Relaxed structures from a DFT study of an O vacancy in a stack of amorphous HfO2 between Pt(111) electrodes

They can include metastable forms and reference structures, such as a clean host or a free molecule. Learned potentials proposed many of the starting structures, and made any amorphous part.

A periodic cell (Hf46O91Pt75), relaxed in r2SCAN:
212
Lattice="10.0476 0 0 0.3865 10.0402 0 -0.5314 -0.224 28.2501" pbc="T T T"
Pt 2.751 3.121 0.047
Pt 4.627 1.205 0.147
Pt 7.51 1.92 0.096
Pt 5.496 3.792 0.083
Pt 3.547 5.815 0.147
Pt 6.254 6.452 0.101
Pt 9.036 7.253 0.051
Pt 7.068 9.291 0.059
Pt 9.791 9.902 0.082
Pt 9.717 4.17 2.124
Pt 1.543 2.117 2.334
Pt 7.016 3.52 2.29
Pt 2.324 4.816 2.349
Pt 7.778 6.153 2.275
Pt 3.125 7.523 2.338
Pt 5.839 8.172 2.275
Pt 8.531 8.828 2.341
Pt 3.481 0.115 2.377
Pt 6.237 0.837 2.365
Pt 8.968 1.458 2.37
Pt 4.241 2.82 2.408
Pt 5.037 5.49 2.402
Pt 0.443 6.815 2.355
Pt 1.196 9.469 2.401
Pt 8.534 3.116 4.508
Pt 7.767 0.387 4.622
Pt 0.409 1.104 4.644
Pt 3.08 1.753 4.626
Pt 5.816 2.416 4.567
Pt 1.129 3.825 4.558
Pt 3.824 4.467 4.622
Pt 6.599 5.102 4.553
Pt 9.29 5.77 4.603
Pt 4.63 7.122 4.606
Pt 7.376 7.756 4.583
Pt 5.423 9.74 4.564
Pt 1.897 6.473 4.677
Pt 10.055 8.438 4.688
Pt 2.674 9.091 4.686
Pt 4.656 1.321 6.794
Pt 7.348 2.033 6.805
Pt -0.02 2.732 6.845
Pt 2.685 3.389 6.839
Pt 5.406 4.026 6.78
Pt 8.106 4.724 6.836
Pt 6.195 6.714 6.808
Pt 9.272 0.026 6.935
Pt 1.919 0.686 6.89
Pt 3.45 6.065 6.903
Pt 8.877 7.398 6.94
Pt 4.253 8.699 6.889
Pt 6.985 9.38 6.864
Pt 0.758 5.38 7.015
Pt 1.499 8.056 7.086
Pt 3.508 0.31 9.142
Pt 6.163 0.935 9.15
Pt 1.571 2.349 9.136
Pt 4.265 2.906 9.078
Pt 6.898 3.598 9.113
Pt 5.067 5.643 9.078
Pt 8.822 1.618 9.185
Pt 9.591 4.254 9.198
Pt 2.348 5.004 9.238
Pt 7.647 6.337 9.231
Pt 5.809 8.34 9.191
Pt 0.255 6.979 9.325
Pt 3.09 7.716 9.264
Pt 1.143 9.772 9.296
Pt 8.45 9.006 9.425
O 9.273 4.202 11.239
O 2.817 5.006 11.298
O 0.746 0.13 11.378
O 9.896 6.723 11.389
O 3.101 7.738 11.372
Hf 3.722 3.029 11.658
Hf 7.23 4.196 11.73
Hf 8.72 0.782 11.752
O 5.184 4.404 11.827
Hf 4.646 6.469 11.816
Hf 1.179 8.155 11.905
O 3.419 0.827 12.017
Hf 7.704 7.975 12.065
O 5.65 8.291 12.097
Hf 0.896 4.866 12.165
O 6.918 0.002 12.338
O 6.9 6.111 12.437
O 7.72 2.399 12.45
O 1.973 3.061 12.651
O 9.42 8.947 12.79
Hf 5.043 0.125 13.106
Hf 1.768 1.017 13.246
O -0.132 1.638 13.207
O 1.585 6.51 13.228
O 4.825 2.29 13.281
O 4.412 6.541 13.776
O 1.655 9.06 13.767
O 9.87 4.521 13.857
O 6.988 4.09 13.951
O 7.803 7.687 14.191
Hf 8.672 2.807 14.345
O 4.151 9.238 14.411
Hf 2.79 7.503 14.592
Hf 6.67 6.024 14.707
Hf 9.411 8.839 15.008
O 5.767 0.665 15.085
Hf 5.47 2.93 15.051
O 8.606 0.817 15.187
O 2.095 1.33 15.198
O 0.546 7.327 15.587
O 5.049 4.714 15.698
Hf 0.502 5.351 15.693
O 2.504 5.681 15.737
O 7.259 2.736 16.032
O -0.121 3.233 15.959
O 8.229 5.478 15.981
O 5.788 6.997 16.236
Hf 3.907 0.063 16.287
O 3.259 8.079 16.567
O 8.137 8.81 16.649
O 4.478 2.074 16.664
O 0.595 9.565 16.674
Hf 7.157 0.73 16.806
Hf 0.718 1.489 16.78
Hf 4.067 5.987 17.084
Hf 8.428 3.997 17.465
O 5.817 9.545 17.521
O 2.327 0.392 17.646
O 0.279 5.067 17.688
O 8.876 1.727 17.766
Hf 6.849 7.668 17.828
Hf 1.7 8.485 17.997
O 6.417 4.192 18.144
O 3.523 4.364 18.205
O 1.334 2.689 18.365
Hf 4.892 2.896 18.505
O 2.452 6.564 18.61
O 5.077 6.949 18.689
O 6.676 1.513 18.763
O 7.857 6.232 18.918
O 4.217 1.163 19.339
Hf 1.645 4.634 19.301
O 8.644 3.804 19.431
O 0.331 8.031 19.495
Hf 2.247 1.312 19.624
O 7.476 8.647 19.551
O 2.814 8.957 19.646
O 0.31 0.496 19.714
Hf 8.724 1.802 19.919
Hf 5.859 0.155 20.163
Hf 6.774 4.722 20.158
Hf 3.779 7.178 20.286
O 5.124 3.59 20.392
O 2.568 3.103 20.543
Hf 8.799 7.299 20.484
O 0.297 5.46 20.845
O 2.784 5.496 21.009
O 7.556 0.76 21.175
O 5.264 5.963 21.211
O 5.101 8.664 21.188
Hf 1.275 9.094 21.175
O 0.018 2.55 21.27
O 7.473 3.241 21.419
O 2.306 0.607 21.605
O 7.798 5.826 21.573
O 5.163 1.169 21.783
Hf 3.879 3.954 22.012
O 2.658 7.805 22.023
O 0.095 7.715 22.093
Hf 9.167 4.227 22.169
O 7.818 8.33 22.212
Hf 6.234 7.206 22.448
O 0.033 0.133 22.688
Hf 1.46 6.154 22.683
Hf 3.905 -0.032 22.9
Hf 1.14 1.889 22.862
Hf 6.751 1.881 22.931
O 1.12 4.046 22.996
O 3.071 2.524 23.268
O 5.613 3.652 23.253
O 8.722 2.794 23.605
O 9.501 5.684 23.616
O 3.159 5.242 23.685
O 5.194 8.382 23.779
Hf 9.217 8.841 23.751
O 7.763 0.477 24.08
O 6.294 6.144 24.111
O 2.38 -0.011 24.226
O 5.107 0.945 24.181
O 0.957 7.531 24.57
O 0.897 2.276 24.91
Hf 2.357 3.786 24.919
Hf 6.006 4.425 25.14
O 8.141 7.723 25.149
Hf 8.978 1.711 25.33
O -0.258 -0.145 25.426
O 6.873 2.489 25.396
Hf 9.398 6.112 25.532
Hf 5.876 7.727 25.558
Hf 1.964 8.942 25.626
O 4.248 3.314 25.715
O 7.912 4.799 25.945
Hf 5.307 1.432 26.041
O 1.039 4.974 25.951
O 3.86 8.264 26.165
O 6.361 9.547 26.324
O 5.347 5.953 26.38
Pt 9.602 2.228 28.032
Pt 7.842 4.354 28.045
Pt 0.457 4.913 28.085
Pt 1.467 0.273 28.21
Pt 1.071 7.652 28.188
Pt 3.745 8.296 28.232

A periodic cell (Hf46O91Pt75), relaxed in r2SCAN:
212
Lattice="10.0476 0 0 0.3865 10.0402 0 -0.5314 -0.224 28.2501" pbc="T T T"
Pt 2.755 3.097 0.044
Pt 9.044 7.23 0.035
Pt 7.517 1.89 0.104
Pt 5.507 3.765 0.1
Pt 3.552 5.786 0.141
Pt 6.263 6.429 0.101
Pt 7.078 9.265 0.067
Pt 9.8 9.876 0.084
Pt 4.629 1.179 0.182
Pt 9.737 4.161 2.128
Pt 1.563 2.112 2.347
Pt 7.042 3.508 2.3
Pt 2.339 4.812 2.34
Pt 7.797 6.149 2.265
Pt 0.456 6.814 2.347
Pt 3.14 7.519 2.341
Pt 5.856 8.168 2.28
Pt 8.557 8.826 2.341
Pt 3.494 0.107 2.409
Pt 6.264 0.824 2.384
Pt 8.992 1.454 2.386
Pt 4.26 2.813 2.419
Pt 5.054 5.485 2.396
Pt 1.213 9.465 2.425
Pt 8.565 3.128 4.53
Pt 6.632 5.118 4.539
Pt 3.116 1.76 4.645
Pt 5.855 2.415 4.575
Pt 1.153 3.841 4.56
Pt 3.851 4.478 4.609
Pt 9.314 5.794 4.598
Pt 4.657 7.136 4.598
Pt 7.413 7.779 4.572
Pt 5.461 9.747 4.585
Pt 7.811 0.401 4.657
Pt 0.443 1.124 4.675
Pt 1.913 6.491 4.666
Pt 10.081 8.462 4.715
Pt 2.698 9.104 4.721
Pt 4.71 1.337 6.811
Pt 7.403 2.055 6.843
Pt 2.712 3.417 6.823
Pt 5.461 4.041 6.751
Pt 8.143 4.761 6.84
Pt 6.248 6.753 6.781
Pt 1.961 0.721 6.923
Pt 0.007 2.775 6.884
Pt 3.47 6.091 6.869
Pt 4.297 8.723 6.899
Pt 7.041 9.411 6.889
Pt 9.328 0.084 7.003
Pt 0.771 5.424 7.015
Pt 8.925 7.453 6.96
Pt 1.53 8.095 7.11
Pt 4.302 2.974 9.036
Pt 5.126 5.678 8.988
Pt 1.596 2.403 9.147
Pt 6.956 3.645 9.124
Pt 3.548 0.376 9.159
Pt 6.222 1.003 9.189
Pt 9.629 4.333 9.249
Pt 2.372 5.046 9.197
Pt 7.734 6.418 9.198
Pt 3.132 7.768 9.243
Pt 5.878 8.427 9.189
Pt 8.872 1.671 9.311
Pt 0.353 7.071 9.382
Pt 1.194 9.847 9.382
Pt 8.535 9.076 9.492
O 2.793 4.981 11.226
O 9.304 4.339 11.287
O 3.227 7.742 11.336
O 0.886 0.182 11.529
O 10.049 6.811 11.488
Hf 3.85 3.042 11.601
Hf 4.824 6.53 11.565
Hf 7.205 4.04 11.785
O 5.204 4.52 11.771
O 5.837 8.306 11.838
Hf 8.933 0.734 11.929
O 3.519 0.898 11.928
Hf 7.914 7.925 12.066
Hf 1.399 8.205 12.058
Hf 0.958 4.936 12.223
O 7.071 6.064 12.296
O 7.108 -0.036 12.394
O 8.174 2.447 12.523
O 5.554 2.327 12.712
O 2.127 3.085 12.736
Hf 5.116 0.152 12.873
O 9.618 8.884 12.982
O 1.785 6.523 13.352
Hf 1.995 1.135 13.452
O 4.681 6.445 13.586
O 0.006 1.392 13.671
O 2.24 9.069 13.74
O 7.109 4.137 13.981
O -0.038 4.497 13.973
O 7.696 7.701 14.159
O 4.208 1.33 14.434
Hf 8.738 2.777 14.479
O 4.756 9.004 14.472
Hf 6.518 6.078 14.565
Hf 3.262 7.473 14.597
Hf 5.573 2.867 14.87
O 7.926 0.767 15.064
Hf 9.272 8.833 15.112
O 2.023 1.387 15.452
O 4.888 4.484 15.526
O 0.254 7.207 15.642
Hf 0.738 5.355 15.717
O 2.66 5.79 15.812
O 7.323 2.899 16.12
O 9.863 3.284 16.142
O 5.409 6.892 16.131
Hf 3.79 0.117 16.165
O 7.739 5.89 16.246
O 3.11 8.334 16.456
O 0.562 9.587 16.552
O 5.126 1.785 16.656
O 8.079 8.799 16.733
Hf 7.072 0.743 16.975
Hf 0.639 1.518 16.96
Hf 4.152 5.631 17.239
O 5.753 9.436 17.333
Hf 8.269 4.352 17.434
Hf 6.765 7.518 17.631
O 0.234 5.156 17.693
O 2.241 0.447 17.753
O 8.809 1.341 17.828
Hf 1.673 8.48 17.928
O 3.332 3.961 18.092
O 6.083 4.339 18.093
Hf 4.872 2.726 18.531
O 1.048 2.678 18.598
O 2.516 6.435 18.55
O 5.073 6.813 18.718
O 6.621 1.501 18.913
O 7.82 6.11 18.868
O 8.371 3.688 19.286
O 4.171 1.026 19.377
Hf 1.517 4.605 19.358
O 0.29 7.951 19.432
O 7.362 8.515 19.453
O 2.756 8.85 19.632
Hf 2.195 1.288 19.709
O 0.287 0.432 19.784
Hf 8.674 1.757 19.914
Hf 5.848 0.032 20.226
Hf 6.661 4.672 20.161
Hf 3.725 7.119 20.281
O 5.041 3.505 20.387
Hf 8.734 7.243 20.403
O 2.502 3.064 20.629
O 0.149 5.361 20.782
O 2.666 5.471 21.005
O 7.548 0.691 21.193
O 5.049 8.567 21.197
Hf 1.228 9.017 21.168
O -0.074 2.536 21.287
O 5.143 5.855 21.291
O 7.407 3.213 21.431
O 7.702 5.795 21.535
O 2.271 0.538 21.635
O 5.137 1.065 21.817
Hf 3.82 3.948 22.032
O 0.023 7.646 22.043
O 2.615 7.755 22.047
Hf 9.075 4.2 22.216
O 7.749 8.29 22.169
Hf 6.185 7.135 22.452
O 0.006 0.072 22.696
Hf 1.392 6.129 22.747
Hf 3.854 -0.109 22.933
Hf 6.696 1.836 22.948
Hf 1.083 1.863 22.852
O 1.035 4.032 23.01
O 3.003 2.513 23.287
O 5.551 3.598 23.269
O 8.652 2.752 23.627
O 9.415 5.679 23.622
O 3.091 5.212 23.705
Hf 9.159 8.795 23.719
O 5.165 8.324 23.791
O 7.711 0.424 24.076
O 6.258 6.085 24.12
O 5.037 0.901 24.206
O 2.342 -0.054 24.258
O 0.927 7.48 24.54
O 0.836 2.228 24.898
Hf 2.305 3.733 24.939
O 8.089 7.691 25.135
Hf 5.956 4.374 25.158
Hf 8.93 1.649 25.344
O 6.824 2.435 25.409
O 0.077 9.832 25.421
Hf 9.327 6.078 25.559
Hf 5.847 7.685 25.571
Hf 1.917 8.889 25.636
O 4.197 3.272 25.724
O 0.977 4.943 25.94
O 7.868 4.748 25.951
Hf 5.257 1.386 26.063
O 3.83 8.234 26.173
O 6.334 9.509 26.333
O 5.309 5.913 26.389
Pt 9.606 2.198 28.029
Pt 7.839 4.321 28.059
Pt 0.459 4.885 28.079
Pt 1.471 0.25 28.22
Pt 1.079 7.628 28.193
Pt 3.746 8.27 28.245

A periodic cell (Hf46O91Pt75), relaxed in HSE06:
212
Lattice="10.0476 0 0 0.3865 10.0402 0 -0.5314 -0.224 28.2501" pbc="T T T"
Pt 1.662 7.748 0.003
Pt 4.324 8.37 0.008
Pt 2.075 0.356 0.058
Pt 7.585 1.798 0.104
Pt 2.803 2.954 0.104
Pt 5.6 3.657 0.116
Pt 6.316 6.301 0.085
Pt 9.09 7.125 0.052
Pt 7.116 9.181 0.068
Pt 9.858 9.759 0.138
Pt 3.602 5.643 0.162
Pt 4.716 1.082 0.255
Pt 9.713 4.112 2.058
Pt 7.782 6.045 2.239
Pt 7.048 3.416 2.327
Pt 2.31 4.766 2.3
Pt 5.885 8.099 2.284
Pt 8.568 8.71 2.335
Pt 9.014 1.371 2.408
Pt 1.53 2.029 2.379
Pt 4.25 2.75 2.449
Pt 5.049 5.402 2.382
Pt 0.479 6.772 2.377
Pt 3.21 7.492 2.375
Pt 3.559 0.079 2.51
Pt 6.353 0.765 2.451
Pt 1.246 9.384 2.498
Pt 8.534 3.096 4.539
Pt 1.132 3.885 4.507
Pt 6.605 5.117 4.492
Pt 5.786 2.381 4.637
Pt 3.823 4.524 4.578
Pt 9.286 5.779 4.561
Pt 4.685 7.164 4.603
Pt 7.45 7.793 4.559
Pt 7.797 0.391 4.735
Pt 0.47 1.147 4.704
Pt 3.093 1.77 4.695
Pt 1.892 6.511 4.678
Pt 5.445 9.723 4.675
Pt 10.072 8.466 4.762
Pt 2.664 9.084 4.809
Pt 5.464 4.158 6.717
Pt -0.015 2.859 6.848
Pt 2.723 3.528 6.777
Pt 8.121 4.874 6.799
Pt 6.249 6.85 6.752
Pt 4.691 1.378 6.904
Pt 7.341 2.11 6.886
Pt 3.425 6.174 6.862
Pt 9.328 0.192 7
Pt 1.978 0.78 6.996
Pt 0.726 5.486 7.027
Pt 8.929 7.579 6.974
Pt 4.245 8.752 6.998
Pt 6.959 9.45 6.996
Pt 1.504 8.139 7.208
Pt 5.117 5.825 8.937
Pt 4.323 3.152 8.987
Pt 1.626 2.562 9.096
Pt 6.983 3.812 9.06
Pt 2.363 5.204 9.22
Pt 7.746 6.569 9.165
Pt 3.625 0.577 9.26
Pt 8.892 1.827 9.276
Pt 9.66 4.504 9.265
Pt 3.149 7.933 9.334
Pt 0.835 -0.026 9.396
Pt 6.264 1.213 9.365
Pt 5.955 8.638 9.352
Pt 0.384 7.226 9.454
Pt 8.584 9.238 9.497
O 2.815 5.054 11.212
O 9.302 4.387 11.279
O 3.24 7.813 11.383
O 0.831 0.226 11.472
Hf 4.799 6.518 11.529
O 9.97 6.88 11.49
Hf 3.841 3.066 11.551
O 5.844 8.335 11.623
Hf 7.224 4.091 11.733
O 5.212 4.518 11.744
Hf 8.875 0.761 11.904
O 3.46 0.932 11.883
Hf 7.934 7.934 12.045
Hf 1.367 8.253 12.021
Hf 0.967 4.96 12.211
O 7.036 6.102 12.26
O 7.07 -0.049 12.453
O 8.098 2.466 12.501
O 5.48 2.314 12.71
O 2.138 3.144 12.707
Hf 5.068 0.176 12.82
O 9.613 8.938 12.978
O 1.759 6.571 13.298
Hf 1.964 1.181 13.428
O -0.006 1.481 13.572
O 4.682 6.48 13.557
O 2.209 9.122 13.707
O 7.081 4.156 13.948
O -0.035 4.522 13.963
O 7.714 7.683 14.128
O 4.179 1.32 14.421
Hf 8.722 2.806 14.448
O 4.732 9.006 14.407
Hf 3.225 7.5 14.536
Hf 6.511 6.085 14.553
Hf 5.533 2.883 14.846
O 8.04 0.778 15.091
Hf 9.263 8.828 15.109
O 1.979 1.408 15.424
O 4.869 4.503 15.515
Hf 0.704 5.359 15.732
O 0.268 7.22 15.656
O 2.631 5.8 15.764
Hf 3.779 0.107 16.14
O 7.285 2.883 16.069
O 9.826 3.289 16.129
O 5.432 6.891 16.122
O 7.757 5.857 16.229
O 3.101 8.323 16.415
O 5.105 1.792 16.637
O 0.547 9.58 16.573
O 8.058 8.806 16.714
Hf 0.622 1.51 16.947
Hf 7.067 0.758 16.953
Hf 4.111 5.665 17.193
O 5.745 9.44 17.273
Hf 8.247 4.32 17.438
Hf 6.761 7.516 17.629
O 2.241 0.431 17.725
O 0.229 5.132 17.703
O 8.79 1.386 17.825
Hf 1.667 8.466 17.917
O 3.351 3.998 18.089
O 6.125 4.29 18.106
Hf 4.866 2.724 18.526
O 2.5 6.442 18.532
O 1.087 2.658 18.569
O 5.053 6.815 18.681
O 6.611 1.476 18.902
O 7.805 6.104 18.87
O 8.397 3.688 19.31
Hf 1.533 4.577 19.349
O 4.173 1.014 19.367
O 0.28 7.944 19.439
O 7.342 8.505 19.448
O 2.747 8.842 19.622
Hf 2.194 1.252 19.697
O 0.278 0.421 19.772
Hf 8.663 1.744 19.916
Hf 5.838 0.025 20.239
Hf 6.671 4.65 20.166
Hf 3.729 7.104 20.269
O 5.049 3.487 20.382
Hf 8.72 7.233 20.409
O 2.514 3.031 20.602
O 0.184 5.348 20.817
O 2.695 5.43 20.979
O 7.536 0.676 21.191
O 5.04 8.551 21.207
Hf 1.219 8.995 21.159
O -0.067 2.515 21.273
O 5.163 5.855 21.261
O 7.408 3.189 21.443
O 7.715 5.771 21.537
O 2.258 0.508 21.635
O 5.135 1.048 21.836
Hf 3.817 3.9 22.025
O 0.015 7.627 22.049
O 2.59 7.706 22.009
Hf 9.081 4.164 22.213
O 7.742 8.261 22.165
Hf 6.178 7.112 22.463
O -0.006 0.04 22.691
Hf 1.383 6.087 22.703
Hf 1.056 1.825 22.851
Hf 3.852 -0.118 22.958
Hf 6.697 1.81 22.971
O 1.038 3.985 23.007
O 2.989 2.461 23.276
O 5.541 3.568 23.268
O 8.681 2.691 23.614
O 9.434 5.631 23.621
O 3.08 5.162 23.681
Hf 9.161 8.759 23.729
O 5.159 8.301 23.798
O 7.717 0.388 24.091
O 6.22 6.056 24.129
O 5.04 0.866 24.236
O 2.339 -0.12 24.275
O 0.916 7.438 24.561
O 0.84 2.189 24.902
Hf 2.306 3.686 24.918
O 8.09 7.637 25.121
Hf 5.94 4.338 25.164
Hf 8.93 1.604 25.35
O 6.822 2.401 25.378
O 0.083 9.792 25.428
Hf 9.328 6.04 25.555
Hf 5.818 7.647 25.588
O 4.182 3.215 25.723
Hf 1.911 8.841 25.658
O 7.863 4.705 25.925
O 0.977 4.884 25.976
Hf 5.279 1.35 26.096
O 3.82 8.185 26.209
O 5.301 5.866 26.402
O 6.328 9.456 26.371
Pt 7.962 4.24 27.977
Pt 0.551 4.766 28.031
Pt -0.389 2.065 28.057

A periodic cell (Hf46O91Pt75), relaxed in HSE06:
212
Lattice="10.0476 0 0 0.3865 10.0402 0 -0.5314 -0.224 28.2501" pbc="T T T"
Pt 2.793 3.055 0.044
Pt 1.641 7.855 0.014
Pt 4.335 8.471 0
Pt 7.08 9.315 0.046
Pt 6.314 6.361 0.104
Pt 9.072 7.273 0.091
Pt 9.83 9.873 0.087
Pt 4.638 1.159 0.186
Pt 5.472 3.748 0.154
Pt 3.621 5.792 0.193
Pt 9.693 4.221 2.094
Pt 8.877 1.552 2.171
Pt 6.264 0.885 2.322
Pt 1.452 2.115 2.299
Pt 6.969 3.531 2.317
Pt 2.305 4.845 2.306
Pt 7.756 6.14 2.292
Pt 5.862 8.197 2.261
Pt 8.533 8.844 2.328
Pt 3.483 0.15 2.438
Pt 4.176 2.817 2.438
Pt 0.447 6.848 2.417
Pt 3.168 7.565 2.401
Pt 1.181 9.479 2.44
Pt 5.037 5.499 2.452
Pt 0.327 1.195 4.542
Pt 8.491 3.14 4.476
Pt 1.113 3.924 4.497
Pt 7.407 7.816 4.55
Pt 7.737 0.471 4.559
Pt 2.965 1.812 4.629
Pt 5.701 2.426 4.595
Pt 3.79 4.543 4.62
Pt 6.581 5.117 4.574
Pt 9.262 5.787 4.606
Pt 4.657 7.203 4.615
Pt 5.393 9.787 4.572
Pt 1.89 6.541 4.715
Pt 10.023 8.48 4.729
Pt 2.593 9.147 4.746
Pt 4.588 1.362 6.807
Pt 7.285 2.111 6.781
Pt 10.004 2.821 6.774
Pt 2.685 3.493 6.803
Pt 5.382 4.125 6.79
Pt 8.084 4.815 6.832
Pt 6.199 6.815 6.768
Pt 6.964 9.473 6.828
Pt 9.261 0.134 6.873
Pt 1.874 0.733 6.894
Pt 3.429 6.146 6.922
Pt 4.197 8.74 6.906
Pt 0.733 5.442 7.035
Pt 8.881 7.5 6.956
Pt 1.471 8.096 7.169
Pt 1.578 2.411 9.041
Pt 4.272 2.986 9.049
Pt 8.835 1.7 9.127
Pt 6.909 3.684 9.078
Pt 5.082 5.742 9.059
Pt 5.815 8.429 9.14
Pt 3.582 0.406 9.153
Pt 6.198 1.016 9.184
Pt 9.602 4.354 9.204
Pt 7.653 6.449 9.18
Pt 2.343 5.07 9.252
Pt 3.064 7.791 9.329
Pt 1.169 9.838 9.308
Pt 0.264 7.062 9.388
Pt 8.475 9.101 9.395
O 9.27 4.213 11.213
O 2.823 4.98 11.26
O 0.737 0.132 11.351
O 9.852 6.747 11.398
O 3.134 7.741 11.388
Hf 3.739 3.002 11.627
Hf 8.716 0.767 11.712
Hf 7.226 4.167 11.69
Hf 4.677 6.449 11.784
O 5.182 4.381 11.85
Hf 1.19 8.149 11.887
O 3.421 0.802 12.014
Hf 7.741 7.947 12.047
Hf 0.909 4.848 12.13
O 5.686 8.264 12.08
O 6.944 -0.028 12.35
O 7.737 2.387 12.43
O 6.914 6.082 12.4
O 1.985 3.041 12.613
O 9.444 8.941 12.791
Hf 5.054 0.083 13.081
Hf 1.767 1.006 13.226
O -0.134 1.612 13.189
O 1.613 6.486 13.183
O 4.841 2.247 13.259
O 1.709 9.038 13.727
O 9.904 4.482 13.842
O 4.457 6.519 13.768
O 6.998 4.066 13.944
O 7.817 7.642 14.168
Hf 8.692 2.786 14.322
O 4.186 9.205 14.416
Hf 2.815 7.468 14.56
Hf 6.659 5.994 14.681
Hf 5.488 2.894 15.02
Hf 9.404 8.802 14.998
O 5.783 0.636 15.083
O 8.648 0.792 15.205
O 2.09 1.286 15.189
O 0.553 7.293 15.53
O 5.046 4.665 15.694
Hf 0.502 5.321 15.674
O 2.51 5.661 15.72
O 7.272 2.698 16.017
O -0.111 3.198 15.952
O 8.25 5.434 15.964
O 5.801 6.938 16.246
Hf 3.917 0.034 16.274
O 4.488 2.04 16.639
O 3.269 8.04 16.552
O 8.125 8.773 16.629
O 0.591 9.507 16.688
Hf 7.174 0.701 16.793
Hf 0.711 1.436 16.765
Hf 4.065 5.944 17.074
Hf 8.443 3.953 17.439
O 5.822 9.513 17.534
O 2.318 0.345 17.636
O 0.292 5.032 17.676
O 8.887 1.69 17.771
Hf 6.849 7.638 17.831
Hf 1.72 8.432 17.989
O 6.436 4.175 18.131
O 3.506 4.317 18.206
O 1.347 2.643 18.367
Hf 4.916 2.879 18.46
O 2.455 6.526 18.609
O 6.683 1.49 18.748
O 5.082 6.892 18.696
O 7.853 6.221 18.95
O 4.223 1.161 19.297
Hf 1.628 4.591 19.299
O 8.655 3.778 19.403
O 0.338 8.035 19.512
O 7.48 8.624 19.545
Hf 2.264 1.265 19.609
O 2.822 8.922 19.64
O 0.32 0.53 19.8
Hf 8.703 1.801 19.923
Hf 5.833 0.111 20.118
Hf 6.775 4.714 20.138
Hf 3.787 7.131 20.294
O 5.097 3.583 20.355
Hf 8.81 7.278 20.509
O 2.462 3.029 20.635
O 0.268 5.444 20.877
O 2.779 5.438 20.981
O 7.514 0.73 21.144
O 5.116 8.609 21.204
Hf 1.296 9.066 21.184
O 5.254 5.919 21.254
O -0.149 2.512 21.434
O 7.446 3.224 21.376
O 2.367 0.534 21.607
O 7.783 5.799 21.591
O 5.119 1.129 21.734
Hf 3.905 3.935 22.013
O 2.653 7.74 22.006
O 0.102 7.714 22.115
O 7.826 8.299 22.224
Hf 9.085 4.215 22.304
Hf 6.249 7.162 22.486
Hf 1.43 6.109 22.642
O 0.103 0.108 22.716
Hf 6.737 1.838 22.823
Hf 1.217 1.871 22.783
Hf 3.95 -0.075 22.924
O 1.061 4.019 23.017
O 3.088 2.532 23.284
O 5.607 3.588 23.289
O 3.117 5.208 23.657
O 9.525 5.716 23.652
O 8.315 3.034 23.822
O 5.226 8.35 23.81
Hf 9.238 8.849 23.77
O 7.823 0.557 24.028
O 5.203 0.948 24.148
O 6.264 6.08 24.143
O 2.479 -0.009 24.305
O 0.925 7.564 24.635
O 0.815 2.273 24.791
Hf 2.343 3.771 24.896
O 8.123 7.719 25.127
Hf 6.076 4.355 25.181
Hf 8.963 1.72 25.35
O -0.268 -0.137 25.435
Hf 9.414 6.157 25.576
Hf 5.86 7.667 25.606
O 4.239 3.276 25.69
Hf 1.968 8.96 25.676
O 6.87 2.32 25.998
O 7.942 4.804 25.963
O 1.037 4.956 25.977
Hf 5.136 1.346 26.055
O 3.847 8.203 26.2
O 6.33 9.511 26.328
O 5.37 5.859 26.402
Pt -0.317 2.224 27.979
Pt 8.032 4.456 28.031
Pt 0.611 4.894 28.041
Pt 7.121 1.862 28.147
Pt 1.508 0.228 28.234
